Relaxed structures from a DFT study of interstitial H in amorphous In-W oxide (In:W = 14:1)

They can include metastable forms and reference structures, such as a clean host or a free molecule. Learned potentials proposed many of the starting structures, and made any amorphous part.

A periodic cell (HIn56O96W4, charge +1), relaxed in r2SCAN:
157
Lattice="12.7245 0 0 0 12.7245 0 0 0 12.7245" pbc="T T T"
O 7.726 0.024 0.124
In 11.539 1.759 0.063
O 0.835 2.722 0.13
In 5.56 0.156 0.402
In 2.007 0.943 0.429
O 11.015 3.73 0.369
O 3.953 3.861 0.367
In 1.744 6.436 0.465
In 8.878 4.142 0.611
O 6.909 5.029 0.62
W 6.501 6.988 0.617
O 12.448 5.89 0.725
O 1.229 10.394 0.868
O 3.617 12.422 0.891
O 11.455 8.383 1.249
O 5.791 8.574 1.206
In 12.235 11.728 1.195
In 0.087 3.975 1.747
O 10.974 0.657 1.752
O 8.578 2.397 1.752
O 2.043 4.901 1.847
O 8.355 10.46 1.77
O 7.804 7.115 1.87
In 10.817 6.503 1.989
O 1.17 0.051 2.164
In 8.315 0.329 2.156
O 2.603 2.391 2.223
W 3.751 3.79 2.157
O 1.721 7.501 2.23
In 0.469 9.045 2.304
O 4.975 5.585 2.398
O 6.173 12.289 2.351
O 9.389 5 2.595
In 2.906 11.422 2.587
In 6.409 10.059 2.674
O 5.12 2.794 2.771
O 11.803 10.534 2.955
O 12.215 5.387 3.322
O 4.451 10.181 3.349
In 9.714 9.987 3.363
O 12.612 2.652 3.463
O 10.006 7.761 3.546
In 8.404 3.216 3.646
In 1.567 1.395 3.828
In 1.435 6.182 3.835
In 8.271 6.474 3.777
O 9.506 12.214 3.787
In 11.138 0.908 3.855
O 3.284 4.643 3.914
O 1.775 10.076 3.857
In 5.407 0.9 3.954
O 7.479 1.299 3.973
O 3.369 0.266 4.096
W 4.843 6.299 4.071
O 6.2 7.435 4.114
O 3.403 7.335 4.288
O 7.738 10.053 4.38
O 10.195 2.671 4.712
O 0.158 0.07 4.792
O 7.616 4.733 4.779
In 0.064 10.574 4.906
In 11.939 4.093 5.02
O 0.201 7.827 4.968
In 3.568 9.482 5.079
O 10.755 9.758 5.321
In 7.959 12.245 5.318
In 10.797 7.54 5.51
O 5.105 5.359 5.587
O 4.881 2.087 5.736
In 3.62 3.733 5.731
O 1.124 5.15 5.71
O 5.896 12.286 5.666
O 2.029 2.265 5.758
O 8.46 7.211 5.8
O 10.759 5.43 6.118
O 10.74 0.282 6.307
In 7.555 9.031 6.293
In 3.326 0.629 6.369
O 3.233 11.19 6.406
O 5.465 9.298 6.455
O 8.064 1.116 6.682
In 9.821 2.12 6.694
In 7.322 5.561 6.695
O 2.797 8.366 6.708
In 0.993 7.238 6.83
In 0.017 0.597 6.915
In 10.539 11.046 6.93
O 12.125 2.765 6.954
O 0.092 10.917 6.976
O 8.438 10.898 6.965
In 6.294 1.796 7.344
In 5.242 11.259 7.353
In 1.153 3.837 7.628
O 11.305 7.692 7.57
O 6.47 3.882 7.724
O 3.209 4.147 7.687
O 1.827 0.347 7.84
O 5.887 6.612 7.894
In 4.462 8.17 8.03
O 4.684 0.623 8.141
In 2.004 10.565 8.058
In 10.776 5.729 8.208
O 0.486 5.757 8.293
O 8.049 8.562 8.357
O 9.577 2.887 8.528
O 8.634 5.691 8.535
O 1.111 8.596 8.674
In 4.766 4.979 8.813
O 4.045 10.174 8.849
O 10.598 10.585 8.916
O 12.012 0.484 9.09
In 11.836 8.938 9.145
O 6.436 10.992 9.098
In 8.485 10.339 9.27
In 7.907 3.843 9.419
O 3.438 6.715 9.416
O 6.86 1.833 9.502
In 11.371 2.496 9.521
O 0.869 2.794 9.559
In 7.266 7.128 9.626
In 1.292 0.602 9.889
O 11.136 4.54 9.886
In 1.3 6.825 9.929
O 5.594 8.468 9.983
O 1.822 11.349 9.989
In 4.789 1.468 10.159
O 4.206 3.575 10.336
O 6.392 5.222 10.251
W 5.284 10.506 10.532
O 8.879 11.988 10.519
O 11.862 7.315 10.625
In 11.098 11.954 10.652
O 12.363 10.042 10.899
O 4.913 12.221 11.013
In 8.158 1.213 11.117
O 10.404 1.387 11.108
O 9.233 9.226 11.103
O 2.781 1.393 11.178
In 2.218 3.448 11.172
In 4.079 7.694 11.212
O 1.345 5.283 11.38
O 8.188 3.324 11.47
O 3.836 9.806 11.523
In 11.612 5.394 11.644
In 1.675 10.085 11.591
O 1.987 7.915 11.7
O 6.576 10.271 11.725
In 5.803 3.995 11.918
O 7.405 7.36 11.864
O 5.778 1.881 12.038
O 0.157 0.16 12.05
In 11.036 8.874 12.056
H 9.075 6.688 12.297
In 8.562 10.777 12.421
O 9.796 6.125 12.641
O 4.795 6.422 12.601
O 10.678 11.09 12.642

A periodic cell (HIn56O96W4, charge +1), relaxed in HSE06:
157
Lattice="12.7245 0 0 0 12.7245 0 0 0 12.7245" pbc="T T T"
In 11.555 1.758 0.04
O 7.717 0.04 0.119
O 0.838 2.717 0.124
In 5.551 0.162 0.393
In 2.007 0.94 0.425
O 11.013 3.713 0.356
O 3.994 3.878 0.392
In 1.699 6.438 0.471
In 8.878 4.126 0.625
O 6.921 5.043 0.597
W 6.547 7.009 0.598
O 12.428 5.863 0.718
O 1.195 10.383 0.828
O 3.618 12.427 0.891
O 11.462 8.361 1.246
O 5.881 8.603 1.199
In 12.248 11.739 1.181
O 11.024 0.672 1.734
In 0.09 3.967 1.739
O 8.592 2.392 1.784
O 2.04 4.897 1.826
O 8.371 10.514 1.783
O 7.819 7.086 1.875
In 10.818 6.494 2
O 1.197 0.032 2.165
In 8.275 0.33 2.168
O 2.588 2.401 2.211
W 3.736 3.797 2.159
O 1.665 7.483 2.244
In 0.472 9.064 2.283
O 6.158 12.301 2.344
O 4.946 5.561 2.408
O 9.393 4.996 2.599
In 2.938 11.444 2.607
In 6.419 10.079 2.681
O 5.073 2.797 2.804
O 11.801 10.536 2.935
O 12.218 5.37 3.317
In 9.716 10.001 3.378
O 4.456 10.176 3.357
O 12.612 2.657 3.452
O 10.013 7.755 3.567
In 8.417 3.21 3.668
In 11.134 0.946 3.811
In 1.569 1.396 3.813
In 8.278 6.468 3.789
O 9.504 12.25 3.793
O 3.254 4.649 3.92
In 1.411 6.178 3.856
O 1.769 10.091 3.85
In 5.404 0.907 3.977
O 7.462 1.305 3.974
O 3.377 0.267 4.097
W 4.817 6.281 4.066
O 6.182 7.389 4.096
O 3.396 7.329 4.296
O 7.747 10.047 4.373
O 10.202 2.659 4.732
O 0.12 0.109 4.778
O 7.656 4.726 4.8
In 0.064 10.647 4.87
In 11.947 4.091 5.023
O 0.212 7.765 5.014
In 3.566 9.483 5.081
O 10.792 9.765 5.309
In 7.97 12.255 5.334
In 10.82 7.54 5.521
O 5.104 5.331 5.562
O 2.043 2.238 5.727
In 3.603 3.718 5.721
O 1.114 5.106 5.711
O 5.913 12.279 5.673
O 4.871 2.08 5.755
O 8.425 7.21 5.805
O 10.774 5.434 6.115
In 7.558 9.035 6.303
O 10.743 0.268 6.375
In 3.322 0.629 6.379
O 3.238 11.193 6.411
O 5.474 9.299 6.462
O 8.052 1.141 6.67
In 9.826 2.097 6.707
In 7.29 5.553 6.693
O 2.813 8.376 6.718
In 1.029 7.237 6.847
In 0.015 0.608 6.915
O 0.116 10.938 6.939
O 8.463 10.884 6.947
In 10.561 11.023 6.934
O 12.141 2.765 6.957
In 5.241 11.258 7.35
In 6.288 1.799 7.352
In 1.144 3.862 7.638
O 11.227 7.682 7.602
O 6.456 3.876 7.734
O 3.2 4.152 7.669
O 1.818 0.366 7.834
O 5.859 6.596 7.896
In 4.471 8.177 8.036
In 2 10.555 8.046
O 4.69 0.63 8.146
In 10.726 5.717 8.19
O 0.522 5.785 8.292
O 8.022 8.566 8.377
O 9.587 2.909 8.518
O 8.601 5.675 8.533
O 1.086 8.594 8.663
In 4.744 4.969 8.821
O 4.052 10.175 8.841
O 10.601 10.561 8.911
O 12.022 0.488 9.112
O 6.437 10.979 9.088
In 11.817 8.903 9.165
In 8.492 10.329 9.284
In 7.891 3.83 9.419
O 3.437 6.726 9.428
O 6.864 1.829 9.511
In 11.373 2.503 9.516
O 0.861 2.799 9.55
In 7.239 7.113 9.613
In 1.295 0.593 9.879
O 11.167 4.557 9.86
In 1.302 6.827 9.943
O 5.587 8.464 9.988
O 1.807 11.335 9.966
In 4.786 1.469 10.164
O 6.374 5.207 10.25
O 4.186 3.567 10.337
W 5.29 10.505 10.52
O 8.89 11.992 10.513
In 11.099 11.948 10.639
O 11.875 7.323 10.663
O 12.359 10.037 10.89
O 4.917 12.212 10.999
In 8.175 1.209 11.108
O 10.413 1.395 11.097
O 9.252 9.263 11.13
O 2.765 1.391 11.166
In 2.193 3.44 11.153
In 4.076 7.697 11.217
O 1.36 5.285 11.383
O 8.184 3.311 11.472
O 3.838 9.806 11.498
In 11.584 5.397 11.639
In 1.672 10.078 11.569
O 1.995 7.91 11.712
O 6.584 10.283 11.695
O 7.452 7.355 11.849
In 5.813 3.988 11.923
O 5.746 1.883 12.038
O 0.172 0.165 12.054
In 11.046 8.903 12.075
H 9.079 6.658 12.292
In 8.571 10.803 12.429
O 9.791 6.094 12.645
O 4.844 6.482 12.616
O 10.689 11.114 12.631

A periodic cell (HIn56O96W4, charge +1), relaxed in r2SCAN:
157
Lattice="12.7245 0 0 0 12.7245 0 0 0 12.7245" pbc="T T T"
O 9.826 5.864 0.041
O 7.879 0.2 0.147
In 11.66 1.847 0.139
O 1.042 2.742 0.219
In 2.142 0.9 0.333
O 3.838 3.897 0.348
In 5.704 0.073 0.385
O 11.362 3.852 0.622
In 1.831 6.479 0.589
O 12.437 6.595 0.644
In 8.86 4.103 0.68
O 6.869 4.963 0.675
W 6.503 6.912 0.667
O 3.735 12.378 0.82
O 1.323 10.368 0.851
In 12.438 8.824 1.011
In 12.326 11.763 1.121
O 10.387 8.394 1.162
O 5.781 8.519 1.157
O 8.367 10.541 1.706
O 11.147 0.687 1.793
O 8.758 2.393 1.847
O 7.763 7.081 1.94
In 0.371 3.836 1.972
In 10.73 6.353 2.033
O 1.296 0.031 2.065
O 2.062 5.156 2.101
In 8.378 0.342 2.2
W 3.939 3.774 2.161
O 1.275 7.861 2.307
O 2.581 2.595 2.419
O 4.965 5.563 2.41
In 2.926 11.261 2.441
O 6.263 12.284 2.358
O 5.254 2.631 2.46
In 6.469 10.069 2.627
O 11.81 10.274 2.616
O 9.287 4.936 2.724
H 1.722 8.632 2.745
In 9.757 9.789 3.16
O 12.201 5.326 3.311
O 4.533 10.109 3.301
O 12.659 2.554 3.609
O 10.024 7.596 3.643
In 1.615 1.212 3.782
In 8.446 3.198 3.762
O 1.957 9.987 3.845
O 9.564 12.21 3.779
In 5.445 0.839 3.947
In 11.18 0.874 3.896
In 8.205 6.438 3.855
O 3.447 0.165 4.007
O 7.497 1.313 4.011
O 3.618 4.457 3.96
In 1.245 6.356 3.991
W 4.717 6.194 4.184
O 3.285 7.284 4.244
O 6.137 7.269 4.204
O 7.82 9.949 4.312
In 0.084 10.281 4.586
O 0.173 12.582 4.723
O 10.226 2.64 4.85
O 7.477 4.698 4.839
In 11.929 4.073 5.111
O 0.166 7.793 5.118
In 3.633 9.541 5.1
O 10.791 9.743 5.174
In 8.102 12.226 5.343
O 1.246 4.8 5.583
In 10.741 7.529 5.615
O 4.795 2.128 5.672
O 6.028 12.271 5.676
O 1.91 1.981 5.776
In 3.298 3.684 5.808
O 4.832 5.47 5.823
O 8.461 7.191 5.855
In 3.38 0.577 6.335
O 10.913 5.507 6.324
In 7.615 9.064 6.27
O 10.904 0.204 6.419
O 3.362 11.222 6.408
O 5.511 9.325 6.461
O 8.099 1.103 6.715
In 7.29 5.595 6.724
In 0.173 0.811 6.765
In 9.899 2.009 6.844
O 2.745 8.55 6.835
O 0.285 10.323 6.798
O 8.696 10.87 6.936
O 12.133 2.836 7.044
In 10.875 10.861 6.959
In 0.71 7.963 7.123
In 6.298 1.858 7.238
In 5.305 11.296 7.378
O 6.437 3.926 7.715
O 11.27 8.006 7.688
O 1.807 0.171 7.843
In 1.02 4.119 7.776
O 3.115 4.091 7.802
O 5.897 6.691 7.923
In 4.475 8.244 8.04
O 4.72 0.675 8.066
In 2.035 10.653 8.06
O 0.526 6.071 8.295
O 8.073 8.639 8.331
In 10.754 6.017 8.45
O 9.557 2.87 8.633
O 8.615 5.736 8.555
In 4.767 4.996 8.769
O 4.03 10.204 8.855
O 12.019 0.626 9.075
O 1.026 8.68 9.144
In 8.549 10.485 9.145
O 10.789 10.665 9.058
O 6.474 11.042 9.138
In 7.888 3.897 9.418
O 6.835 1.92 9.456
In 11.421 2.605 9.549
O 3.585 6.766 9.46
O 0.924 2.875 9.576
In 7.265 7.19 9.573
In 11.692 8.929 9.742
In 1.279 0.62 9.882
O 11.344 4.603 9.909
In 1.543 6.801 9.973
O 1.422 11.273 9.992
In 4.779 1.542 10.077
O 5.707 8.614 10.077
O 6.381 5.277 10.244
O 4.22 3.644 10.359
O 10.882 7.131 10.444
O 8.867 12.18 10.391
W 5.267 10.624 10.554
In 11.027 12.248 10.595
O 4.555 12.236 10.655
O 8.983 9.453 11.007
In 8.154 1.326 11.081
O 2.799 1.436 11.089
O 10.449 1.61 11.205
In 2.236 3.489 11.216
In 4.262 7.74 11.281
O 8.123 3.389 11.505
O 1.248 5.317 11.463
O 3.853 9.826 11.519
In 1.706 9.988 11.552
O 12.466 9.229 11.654
In 11.675 5.399 11.767
O 2.219 7.809 11.809
In 5.794 3.981 11.898
O 7.454 7.324 11.903
O 6.417 10.815 11.948
O 0.259 0.289 12.016
O 5.755 1.803 11.978
In 9.6 7.819 12.051
In 8.683 10.986 12.389
O 10.752 11.412 12.471
O 4.835 6.345 12.609

A periodic cell (HIn56O96W4, charge +1), relaxed in HSE06:
157
Lattice="12.7245 0 0 0 12.7245 0 0 0 12.7245" pbc="T T T"
O 9.826 5.844 0.042
In 11.69 1.854 0.119
O 7.886 0.199 0.169
O 1.081 2.724 0.212
In 2.147 0.877 0.315
In 5.707 0.042 0.387
O 3.874 3.902 0.359
O 11.425 3.854 0.606
O 6.836 4.97 0.637
In 1.8 6.486 0.57
O 12.423 6.606 0.623
In 8.811 4.123 0.693
W 6.503 6.935 0.664
O 1.29 10.362 0.829
O 3.739 12.369 0.819
In 12.418 8.83 0.995
In 12.337 11.768 1.116
O 10.386 8.371 1.158
O 5.874 8.557 1.185
O 8.38 10.554 1.734
O 11.205 0.71 1.774
O 8.765 2.412 1.86
O 7.75 7.012 1.944
In 0.396 3.829 1.964
In 10.733 6.341 2.03
O 1.324 0.021 2.066
O 2.06 5.166 2.068
In 8.341 0.375 2.223
W 3.927 3.785 2.164
O 1.25 7.861 2.3
O 2.57 2.62 2.43
O 4.955 5.547 2.427
O 6.257 12.294 2.367
O 5.222 2.648 2.489
In 2.946 11.284 2.464
O 11.793 10.284 2.611
O 9.294 4.935 2.724
H 1.701 8.629 2.721
In 6.482 10.09 2.665
In 9.76 9.777 3.169
O 12.213 5.323 3.3
O 4.535 10.118 3.317
O 12.672 2.565 3.602
O 10.025 7.59 3.647
In 1.62 1.216 3.773
In 8.474 3.202 3.78
O 9.553 12.282 3.79
In 11.188 0.911 3.853
In 8.212 6.435 3.867
O 1.949 10.018 3.852
O 3.455 0.177 4.011
In 5.445 0.846 3.97
O 7.476 1.346 4.009
O 3.581 4.474 3.961
In 1.239 6.354 3.99
W 4.703 6.191 4.18
O 6.125 7.244 4.191
O 3.277 7.276 4.254
O 7.839 9.948 4.323
In 0.076 10.314 4.58
O 0.146 12.612 4.711
O 10.248 2.634 4.86
O 7.547 4.698 4.873
In 11.94 4.08 5.111
O 0.168 7.767 5.132
In 3.617 9.555 5.102
O 10.806 9.749 5.178
In 8.119 12.242 5.365
O 1.237 4.793 5.578
In 10.753 7.523 5.612
O 4.793 2.123 5.69
O 6.053 12.268 5.682
O 1.925 1.968 5.763
In 3.299 3.676 5.796
O 4.858 5.449 5.795
O 8.45 7.203 5.859
O 10.917 5.508 6.322
In 7.624 9.072 6.288
In 3.382 0.582 6.352
O 3.376 11.235 6.413
O 10.92 0.191 6.49
O 5.522 9.326 6.465
In 0.179 0.821 6.745
O 8.103 1.141 6.695
In 7.291 5.595 6.733
O 2.745 8.561 6.829
O 0.287 10.325 6.791
In 9.918 1.997 6.851
O 8.701 10.867 6.947
O 12.154 2.832 7.034
In 10.877 10.852 6.975
In 0.713 7.954 7.121
In 6.304 1.866 7.245
In 5.313 11.29 7.373
O 6.439 3.924 7.724
O 11.272 7.982 7.685
O 1.789 0.17 7.835
In 1.027 4.118 7.771
O 3.12 4.103 7.779
O 5.882 6.679 7.922
In 4.473 8.239 8.023
In 2.037 10.652 8.048
O 4.736 0.68 8.059
O 0.556 6.064 8.283
In 10.735 6.01 8.444
O 8.065 8.635 8.353
O 9.573 2.885 8.621
O 8.601 5.727 8.561
In 4.764 4.98 8.774
O 4.032 10.183 8.833
O 12.018 0.631 9.121
O 1.011 8.655 9.134
O 10.775 10.641 9.069
O 6.467 11.022 9.133
In 8.541 10.469 9.177
In 7.887 3.885 9.419
O 6.837 1.92 9.466
O 3.587 6.76 9.453
In 11.421 2.611 9.557
O 0.921 2.878 9.564
In 7.239 7.177 9.565
In 11.693 8.91 9.735
In 1.272 0.598 9.879
O 11.354 4.613 9.901
In 1.55 6.787 9.96
O 1.442 11.256 9.978
In 4.777 1.524 10.074
O 5.7 8.611 10.085
O 6.368 5.262 10.243
O 4.215 3.622 10.359
O 10.851 7.135 10.44
O 8.858 12.184 10.4
W 5.245 10.62 10.537
O 4.513 12.209 10.584
In 11 12.254 10.594
In 8.145 1.318 11.098
O 2.79 1.422 11.066
O 8.958 9.469 11.058
O 10.454 1.623 11.211
In 2.222 3.471 11.2
In 4.244 7.738 11.26
O 1.256 5.31 11.448
O 8.108 3.374 11.51
O 3.839 9.816 11.494
In 1.688 9.977 11.543
O 12.458 9.216 11.639
In 11.665 5.394 11.764
O 2.21 7.8 11.791
In 5.798 3.941 11.887
O 7.455 7.317 11.905
O 6.375 10.868 11.93
O 0.278 0.285 12.025
O 5.749 1.76 11.97
In 9.595 7.809 12.051
In 8.699 10.997 12.425
O 10.761 11.428 12.466
O 4.818 6.434 12.664

A periodic cell (HIn56O96W4, charge +1), relaxed in r2SCAN:
157
Lattice="12.7245 0 0 0 12.7245 0 0 0 12.7245" pbc="T T T"
O 4.522 6.465 0.006
In 11.531 1.777 0.056
O 0.832 2.703 0.137
O 7.871 0.068 0.199
In 2.039 0.922 0.407
O 4.082 3.798 0.378
O 10.998 3.752 0.369
In 5.661 12.664 0.392
In 1.866 6.418 0.453
In 8.851 4.187 0.631
O 6.832 4.961 0.603
O 12.503 5.895 0.719
W 6.313 6.909 0.719
O 1.212 10.4 0.837
O 3.668 12.386 0.853
O 11.449 8.373 1.236
In 12.224 11.729 1.174
O 5.701 8.541 1.294
In 0.119 3.983 1.73
O 10.981 0.672 1.75
O 8.565 2.466 1.784
O 2.099 4.866 1.825
O 8.34 10.291 1.763
O 7.666 7.033 1.914
In 10.861 6.497 2.005
O 1.196 0.047 2.136
In 8.357 0.412 2.196
O 2.673 2.362 2.197
W 3.795 3.775 2.151
O 1.731 7.489 2.219
In 0.479 9.039 2.26
O 5.059 5.668 2.406
O 6.246 12.271 2.387
O 9.406 5.029 2.615
In 2.926 11.421 2.567
In 6.425 10.021 2.709
O 5.163 2.835 2.838
O 11.809 10.527 2.936
O 12.254 5.382 3.32
O 12.64 2.653 3.445
In 9.721 9.978 3.35
O 4.468 10.214 3.37
O 10.013 7.759 3.545
In 8.411 3.257 3.681
In 1.59 1.395 3.804
In 1.462 6.199 3.837
In 8.283 6.493 3.795
O 1.779 10.076 3.829
O 9.516 12.211 3.771
In 11.162 0.906 3.854
O 3.351 4.688 3.895
In 5.434 0.898 3.951
O 7.505 1.328 4.013
O 3.392 0.27 4.076
W 4.865 6.346 4.098
O 6.209 7.494 4.192
O 3.416 7.371 4.295
O 7.761 10.068 4.412
O 10.216 2.672 4.701
O 0.185 0.066 4.774
O 7.611 4.766 4.807
In 0.065 10.561 4.883
In 11.964 4.089 5.013
O 0.203 7.83 4.97
In 3.563 9.511 5.077
O 10.759 9.761 5.318
In 7.975 12.232 5.322
In 10.801 7.54 5.516
O 5.102 5.412 5.626
O 4.903 2.107 5.715
O 2.061 2.293 5.719
In 3.649 3.758 5.716
O 1.165 5.161 5.703
O 5.915 12.294 5.677
O 8.484 7.227 5.821
O 10.781 5.422 6.116
O 10.755 0.265 6.28
In 3.337 0.647 6.346
In 7.556 9.036 6.311
O 3.234 11.213 6.399
O 5.467 9.313 6.468
O 8.104 1.091 6.708
In 9.851 2.111 6.682
In 7.333 5.6 6.727
O 2.769 8.406 6.711
In 0.985 7.223 6.831
In 0.027 0.577 6.903
O 12.149 2.752 6.91
In 10.545 11.037 6.94
O 0.097 10.917 6.958
O 8.439 10.895 6.995
In 6.325 1.813 7.3
In 5.241 11.27 7.37
In 1.175 3.809 7.608
O 11.303 7.673 7.572
O 6.481 3.901 7.711
O 3.231 4.125 7.689
O 1.84 0.404 7.83
O 5.894 6.636 7.945
In 4.457 8.168 8.017
In 1.998 10.508 8.019
O 4.713 0.634 8.078
In 10.775 5.704 8.216
O 0.488 5.725 8.287
O 8.019 8.551 8.381
O 9.615 2.96 8.483
O 8.635 5.711 8.569
O 1.087 8.559 8.676
In 4.776 4.969 8.825
O 4.006 10.123 8.817
O 10.577 10.566 8.928
O 11.988 0.48 9.076
In 11.819 8.918 9.15
O 6.412 10.984 9.164
In 8.459 10.338 9.27
In 7.918 3.845 9.404
O 3.45 6.719 9.4
O 6.874 1.851 9.466
In 11.372 2.497 9.525
O 0.858 2.785 9.538
In 7.253 7.141 9.695
In 1.276 0.574 9.873
O 11.139 4.537 9.917
In 1.286 6.796 9.925
O 1.703 11.295 9.93
In 4.769 1.447 10.085
O 5.615 8.547 10.084
O 4.23 3.526 10.338
O 6.381 5.204 10.266
W 5.173 10.542 10.541
O 8.853 11.976 10.53
O 11.8 7.303 10.623
In 11.078 11.954 10.662
O 4.481 12.164 10.657
O 12.29 10.013 10.914
In 8.135 1.194 11.117
O 10.385 1.398 11.101
In 2.202 3.428 11.141
O 2.741 1.399 11.167
In 4.061 7.69 11.201
O 9.087 9.194 11.151
O 1.388 5.269 11.378
O 8.134 3.31 11.483
O 3.764 9.777 11.525
In 1.609 10.05 11.557
In 11.6 5.412 11.669
O 1.938 7.901 11.665
O 5.818 1.644 11.949
In 5.884 3.825 11.878
O 7.184 7.303 11.944
O 0.126 0.151 12.034
O 6.333 10.738 11.959
In 10.944 8.862 12.059
H 9.015 6.716 12.376
In 8.508 10.783 12.454
O 10.639 11.072 12.649
O 9.756 6.153 12.67

A periodic cell (HIn56O96W4, charge +1), relaxed in HSE06:
157
Lattice="12.7245 0 0 0 12.7245 0 0 0 12.7245" pbc="T T T"
In 11.55 1.762 0.035
O 0.831 2.697 0.129
O 7.863 0.091 0.199
In 2.044 0.927 0.411
O 10.995 3.718 0.351
O 4.137 3.796 0.412
In 5.653 12.68 0.383
In 1.722 6.431 0.461
O 6.885 4.985 0.593
W 6.455 6.946 0.64
In 8.869 4.155 0.65
O 12.442 5.85 0.714
O 1.182 10.38 0.81
O 3.67 12.389 0.852
O 11.464 8.348 1.239
O 5.834 8.568 1.214
In 12.244 11.738 1.167
O 11.038 0.68 1.738
In 0.117 3.962 1.728
O 8.589 2.45 1.823
O 2.094 4.861 1.757
O 8.36 10.362 1.779
O 7.724 7.021 1.917
In 10.849 6.489 2.021
O 1.227 0.026 2.138
In 8.309 0.403 2.214
O 2.641 2.383 2.189
W 3.769 3.798 2.153
O 1.659 7.464 2.241
In 0.478 9.06 2.264
O 4.988 5.614 2.414
O 6.22 12.28 2.378
O 9.417 5.019 2.628
In 2.961 11.438 2.585
In 6.437 10.033 2.699
O 5.086 2.844 2.897
O 11.805 10.533 2.926
O 12.26 5.362 3.314
O 12.635 2.655 3.442
In 9.72 9.993 3.372
O 4.471 10.179 3.359
O 10.017 7.756 3.57
In 8.424 3.245 3.705
In 11.156 0.944 3.815
In 1.593 1.396 3.79
In 8.287 6.481 3.808
O 1.775 10.094 3.832
O 9.509 12.249 3.782
O 3.259 4.702 3.905
In 1.43 6.197 3.878
In 5.421 0.905 3.977
O 7.476 1.331 4.011
O 3.396 0.262 4.079
W 4.826 6.326 4.076
O 6.178 7.447 4.14
O 3.397 7.368 4.304
O 7.762 10.063 4.405
O 10.219 2.66 4.728
O 0.148 0.107 4.764
O 7.655 4.753 4.828
In 0.067 10.643 4.857
In 11.964 4.088 5.02
O 0.208 7.771 5.016
In 3.563 9.509 5.082
O 10.793 9.77 5.312
In 7.973 12.237 5.338
In 10.816 7.545 5.527
O 5.103 5.373 5.572
O 4.886 2.096 5.74
O 2.07 2.262 5.692
In 3.627 3.74 5.698
O 1.126 5.122 5.724
O 5.922 12.28 5.686
O 8.438 7.227 5.822
O 10.782 5.431 6.109
O 10.759 0.254 6.349
In 7.554 9.043 6.321
In 3.33 0.645 6.362
O 3.237 11.213 6.409
O 5.47 9.312 6.477
O 8.083 1.117 6.687
In 9.85 2.085 6.7
In 7.297 5.588 6.718
O 2.775 8.414 6.725
In 0.027 0.597 6.905
O 12.158 2.758 6.922
In 1.004 7.226 6.855
O 0.122 10.938 6.928
In 10.566 11.019 6.945
O 8.463 10.885 6.979
In 6.312 1.815 7.313
In 5.235 11.268 7.375
In 1.162 3.842 7.621
O 11.235 7.666 7.603
O 6.459 3.896 7.718
O 3.22 4.144 7.664
O 1.829 0.426 7.828
O 5.859 6.622 7.938
In 4.456 8.172 8.028
In 1.993 10.494 8.014
O 4.715 0.637 8.089
In 10.725 5.694 8.189
O 0.518 5.757 8.296
O 8.002 8.56 8.397
O 9.612 2.954 8.485
O 8.602 5.691 8.552
O 1.059 8.559 8.676
In 4.752 4.96 8.833
O 4.011 10.114 8.815
O 10.582 10.549 8.924
O 12.002 0.484 9.101
In 11.794 8.885 9.178
O 6.411 10.96 9.158
In 8.468 10.338 9.282
In 7.899 3.833 9.399
O 3.449 6.733 9.424
O 6.872 1.85 9.474
In 11.372 2.501 9.519
O 0.849 2.793 9.531
In 7.229 7.125 9.664
In 1.282 0.564 9.868
O 11.158 4.553 9.877
In 1.288 6.803 9.941
O 1.704 11.285 9.914
In 4.766 1.455 10.098
O 5.617 8.541 10.114
O 4.206 3.527 10.345
O 6.371 5.191 10.255
W 5.177 10.541 10.536
O 8.861 11.995 10.52
In 11.078 11.951 10.65
O 4.49 12.155 10.631
O 11.816 7.316 10.673
O 12.293 10.013 10.909
In 8.145 1.201 11.113
O 10.397 1.406 11.091
In 2.171 3.424 11.128
O 2.727 1.4 11.16
In 4.056 7.69 11.225
O 9.132 9.268 11.168
O 1.384 5.272 11.376
O 8.13 3.305 11.482
O 3.763 9.777 11.508
In 1.609 10.054 11.544
In 11.548 5.404 11.654
O 1.954 7.895 11.694
In 5.893 3.85 11.89
O 7.382 7.299 11.898
O 6.334 10.765 11.936
O 0.151 0.15 12.038
O 5.803 1.657 11.951
In 10.96 8.9 12.087
H 9.027 6.66 12.337
In 8.525 10.824 12.462
O 10.659 11.104 12.642
O 9.761 6.11 12.671
O 4.737 6.469 12.658
